Relaxed structures: Hf4Ru3Ir

The outermost plane of Ru on both faces of a (100) film of Hf4Ru3Ir was replaced by Fe, Co or Pt. The film has 40 atoms in its cell. They relaxed, at the in-plane lattice that an earlier step gave it.

A (100) film of Hf4Ru3Ir, about 11 Å thick ({110} on the underlying cubic axes), relaxed in PBEsol:
40
Lattice="12.8139 0 0 0 4.5593 0 0 0 22.1186" pbc="T T F"
Hf 1.591 0 6.454
Hf 4.803 0 6.454
Hf 8.011 0 6.454
Hf 11.223 0 6.454
Ir 0 2.28 6.657
Ru 3.205 2.28 6.678
Ru 6.407 2.28 6.694
Ru 9.609 2.28 6.678
Hf 1.613 2.28 8.75
Hf 11.201 2.28 8.75
Ru 0 0 8.797
Ru 3.201 0 8.786
Ir 6.407 0 8.785
Ru 9.612 0 8.786
Hf 4.795 2.28 8.754
Hf 8.019 2.28 8.754
Hf 1.615 0 11.059
Hf 4.79 0 11.059
Hf 8.024 0 11.059
Hf 11.199 0 11.059
Ir 0 2.28 11.059
Ru 3.203 2.28 11.059
Ru 6.407 2.28 11.059
Ru 9.611 2.28 11.059
Ru 0 0 13.321
Ru 3.201 0 13.333
Ir 6.407 0 13.333
Ru 9.612 0 13.333
Hf 1.613 2.28 13.369
Hf 4.795 2.28 13.365
Hf 8.019 2.28 13.365
Hf 11.201 2.28 13.369
Ru 3.205 2.28 15.441
Ru 6.407 2.28 15.425
Ru 9.609 2.28 15.441
Ir 0 2.28 15.461
Hf 1.591 0 15.664
Hf 4.803 0 15.665
Hf 8.011 0 15.665
Hf 11.223 0 15.664

A (100) film of Hf4Ru3Ir, about 11 Å thick ({110} on the underlying cubic axes), relaxed in r2SCAN:
40
Lattice="12.8139 0 0 0 4.5593 0 0 0 22.1186" pbc="T T F"
Hf 1.588 0 6.397
Hf 4.806 0 6.396
Hf 8.008 0 6.396
Hf 11.226 0 6.397
Ir 0 2.28 6.618
Ru 3.206 2.28 6.631
Ru 6.407 2.28 6.649
Ru 9.608 2.28 6.631
Hf 1.613 2.28 8.723
Hf 4.795 2.28 8.725
Hf 8.019 2.28 8.725
Hf 11.201 2.28 8.723
Ru 0 0 8.78
Ru 3.202 0 8.766
Ir 6.407 0 8.767
Ru 9.612 0 8.766
Hf 1.616 0 11.059
Hf 4.791 0 11.059
Hf 8.023 0 11.059
Hf 11.198 0 11.059
Ir 0 2.28 11.059
Ru 3.204 2.28 11.059
Ru 6.407 2.28 11.059
Ru 9.61 2.28 11.059
Ru 0 0 13.339
Ru 3.202 0 13.353
Ir 6.407 0 13.352
Ru 9.612 0 13.353
Hf 1.613 2.28 13.396
Hf 4.795 2.28 13.393
Hf 8.019 2.28 13.393
Hf 11.201 2.28 13.396
Ir 0 2.28 15.5
Ru 3.206 2.28 15.488
Ru 6.407 2.28 15.469
Ru 9.608 2.28 15.488
Hf 1.588 0 15.722
Hf 4.806 0 15.723
Hf 8.008 0 15.723
Hf 11.226 0 15.722

A (100) film of Hf4Ru3Ir, about 11 Å thick ({110} on the underlying cubic axes), with Fe for the outermost Ru, spin-polarized, relaxed in PBEsol:
40
Lattice="12.8139 0 0 0 4.5593 0 0 0 22.2117" pbc="T T F"
Hf 1.613 0 6.54
Hf 11.201 0 6.54
Hf 4.794 0 6.575
Hf 8.02 0 6.575
Ir 0 2.28 6.72
Fe 3.231 2.28 6.834
Fe 6.407 2.28 6.818
Fe 9.583 2.28 6.834
Ru 0 0 8.848
Ru 3.197 0 8.839
Ir 6.407 0 8.84
Ru 9.617 0 8.839
Hf 1.625 2.28 8.795
Hf 4.791 2.28 8.795
Hf 8.023 2.28 8.795
Hf 11.189 2.28 8.795
Hf 1.611 0 11.106
Hf 4.788 0 11.106
Hf 8.026 0 11.106
Hf 11.203 0 11.106
Ir 0 2.28 11.106
Ru 3.2 2.28 11.106
Ru 6.407 2.28 11.106
Ru 9.614 2.28 11.106
Ru 0 0 13.364
Ru 3.197 0 13.373
Ir 6.407 0 13.372
Ru 9.617 0 13.373
Hf 1.625 2.28 13.417
Hf 4.791 2.28 13.417
Hf 8.023 2.28 13.417
Hf 11.189 2.28 13.417
Fe 3.231 2.28 15.377
Fe 6.407 2.28 15.393
Fe 9.583 2.28 15.377
Ir 0 2.28 15.491
Hf 4.794 0 15.637
Hf 8.02 0 15.637
Hf 1.613 0 15.671
Hf 11.201 0 15.671

A (100) film of Hf4Ru3Ir, about 11 Å thick ({110} on the underlying cubic axes), with Fe for the outermost Ru, spin-polarized, relaxed in r2SCAN (doubtful):
40
Lattice="12.8139 0 0 0 4.5593 0 0 0 22.2117" pbc="T T F"
Hf 1.579 0 6.453
Hf 4.811 0 6.478
Hf 8.003 0 6.478
Hf 11.235 0 6.453
Fe 3.251 2.28 6.598
Fe 9.563 2.28 6.598
Ir 0 2.28 6.698
Fe 6.407 2.28 6.695
Ru 0 0 8.828
Ru 3.197 0 8.783
Ir 6.407 0 8.805
Ru 9.617 0 8.783
Hf 1.616 2.28 8.783
Hf 4.793 2.28 8.771
Hf 8.02 2.28 8.771
Hf 11.198 2.28 8.783
Hf 1.617 0 11.106
Hf 4.792 0 11.106
Hf 8.022 0 11.106
Hf 11.197 0 11.106
Ir 0 2.28 11.106
Ru 3.207 2.28 11.106
Ru 6.407 2.28 11.106
Ru 9.607 2.28 11.106
Ru 0 0 13.384
Ru 3.197 0 13.429
Ir 6.407 0 13.407
Ru 9.617 0 13.429
Hf 1.616 2.28 13.428
Hf 4.793 2.28 13.441
Hf 8.02 2.28 13.441
Hf 11.198 2.28 13.428
Ir 0 2.28 15.513
Fe 6.407 2.28 15.517
Fe 3.251 2.28 15.614
Fe 9.563 2.28 15.614
Hf 4.811 0 15.733
Hf 8.003 0 15.733
Hf 1.579 0 15.759
Hf 11.235 0 15.759

A (100) film of Hf4Ru3Ir, about 11 Å thick ({110} on the underlying cubic axes), with Co for the outermost Ru, relaxed in PBEsol:
40
Lattice="12.8139 0 0 0 4.5593 0 0 0 22.2117" pbc="T T F"
Hf 1.604 0 6.524
Hf 11.209 0 6.524
Hf 4.8 0 6.56
Hf 8.014 0 6.56
Ir 0 2.28 6.72
Co 3.232 2.28 6.849
Co 9.582 2.28 6.849
Co 6.407 2.28 6.856
Ru 0 0 8.83
Ru 3.207 0 8.822
Ir 6.407 0 8.818
Ru 9.607 0 8.822
Hf 1.622 2.28 8.795
Hf 4.795 2.28 8.798
Hf 8.019 2.28 8.798
Hf 11.192 2.28 8.795
Hf 1.612 0 11.106
Hf 4.789 0 11.106
Hf 8.025 0 11.106
Hf 11.202 0 11.106
Ir 0 2.28 11.106
Ru 3.204 2.28 11.106
Ru 6.407 2.28 11.106
Ru 9.61 2.28 11.106
Ru 0 0 13.381
Ru 3.207 0 13.39
Ir 6.407 0 13.393
Ru 9.607 0 13.39
Hf 1.622 2.28 13.416
Hf 4.795 2.28 13.414
Hf 8.019 2.28 13.414
Hf 11.192 2.28 13.416
Co 3.232 2.28 15.363
Co 6.407 2.28 15.355
Co 9.582 2.28 15.363
Ir 0 2.28 15.491
Hf 1.604 0 15.687
Hf 4.8 0 15.652
Hf 8.014 0 15.652
Hf 11.209 0 15.687

A (100) film of Hf4Ru3Ir, about 11 Å thick ({110} on the underlying cubic axes), with Co for the outermost Ru, relaxed in r2SCAN:
40
Lattice="12.8139 0 0 0 4.5593 0 0 0 22.2117" pbc="T T F"
Hf 1.61 0 6.461
Hf 4.802 0 6.496
Hf 8.012 0 6.496
Hf 11.204 0 6.461
Ir 0 2.28 6.681
Co 3.241 2.28 6.801
Co 6.407 2.28 6.809
Co 9.573 2.28 6.801
Ru 0 0 8.814
Ru 3.208 0 8.801
Ir 6.407 0 8.8
Ru 9.606 0 8.801
Hf 1.622 2.28 8.768
Hf 4.795 2.28 8.771
Hf 8.019 2.28 8.771
Hf 11.192 2.28 8.768
Hf 1.613 0 11.106
Hf 4.79 0 11.106
Hf 8.024 0 11.106
Hf 11.201 0 11.106
Ir 0 2.28 11.106
Ru 3.205 2.28 11.106
Ru 6.407 2.28 11.106
Ru 9.609 2.28 11.106
Ru 0 0 13.398
Ru 3.208 0 13.41
Ir 6.407 0 13.412
Ru 9.606 0 13.41
Hf 1.622 2.28 13.444
Hf 4.795 2.28 13.441
Hf 8.019 2.28 13.441
Hf 11.192 2.28 13.444
Co 3.241 2.28 15.411
Co 6.407 2.28 15.403
Co 9.573 2.28 15.411
Ir 0 2.28 15.531
Hf 4.802 0 15.716
Hf 8.012 0 15.716
Hf 1.61 0 15.751
Hf 11.204 0 15.751

A (100) film of Hf4Ru3Ir, about 11 Å thick ({110} on the underlying cubic axes), with Pt for the outermost Ru, relaxed in PBEsol:
40
Lattice="12.8139 0 0 0 4.5593 0 0 0 22.2117" pbc="T T F"
Hf 1.548 0 6.467
Hf 4.776 0 6.47
Hf 8.038 0 6.47
Hf 11.266 0 6.467
Ir 0 2.28 6.703
Pt 3.212 2.28 6.659
Pt 6.407 2.28 6.66
Pt 9.602 2.28 6.659
Ru 0 0 8.805
Ru 3.215 0 8.785
Ir 6.407 0 8.772
Ru 9.599 0 8.785
Hf 1.595 2.28 8.822
Hf 4.79 2.28 8.85
Hf 8.024 2.28 8.85
Hf 11.219 2.28 8.822
Hf 1.617 0 11.106
Hf 4.797 0 11.106
Hf 8.017 0 11.106
Hf 11.197 0 11.106
Ir 0 2.28 11.106
Ru 3.206 2.28 11.106
Ru 6.407 2.28 11.106
Ru 9.608 2.28 11.106
Ru 0 0 13.406
Ru 3.215 0 13.427
Ir 6.407 0 13.44
Ru 9.599 0 13.427
Hf 1.595 2.28 13.39
Hf 4.79 2.28 13.362
Hf 8.024 2.28 13.362
Hf 11.219 2.28 13.39
Ir 0 2.28 15.508
Pt 3.212 2.28 15.553
Pt 6.407 2.28 15.552
Pt 9.602 2.28 15.553
Hf 1.548 0 15.745
Hf 4.776 0 15.742
Hf 8.038 0 15.742
Hf 11.266 0 15.745

A (100) film of Hf4Ru3Ir, about 11 Å thick ({110} on the underlying cubic axes), with Pt for the outermost Ru, relaxed in r2SCAN:
40
Lattice="12.8139 0 0 0 4.5593 0 0 0 22.2117" pbc="T T F"
Hf 1.547 0 6.394
Hf 4.776 0 6.4
Hf 8.037 0 6.4
Hf 11.267 0 6.394
Pt 3.215 2.28 6.616
Pt 6.407 2.28 6.62
Pt 9.599 2.28 6.616
Ir 0 2.28 6.66
Ir 6.407 0 8.749
Ru 0 0 8.78
Ru 3.216 0 8.763
Ru 9.598 0 8.763
Hf 1.593 2.28 8.787
Hf 4.788 2.28 8.817
Hf 8.026 2.28 8.817
Hf 11.221 2.28 8.787
Hf 1.617 0 11.106
Hf 4.797 0 11.106
Hf 8.017 0 11.106
Hf 11.197 0 11.106
Ir 0 2.28 11.106
Ru 3.206 2.28 11.106
Ru 6.407 2.28 11.106
Ru 9.608 2.28 11.106
Ru 0 0 13.432
Ru 3.216 0 13.449
Ru 9.598 0 13.449
Hf 1.593 2.28 13.425
Hf 4.788 2.28 13.394
Hf 8.026 2.28 13.394
Hf 11.221 2.28 13.425
Ir 6.407 0 13.462
Ir 0 2.28 15.552
Pt 3.215 2.28 15.596
Pt 6.407 2.28 15.592
Pt 9.599 2.28 15.596
Hf 1.547 0 15.818
Hf 4.776 0 15.811
Hf 8.037 0 15.811
Hf 11.267 0 15.818
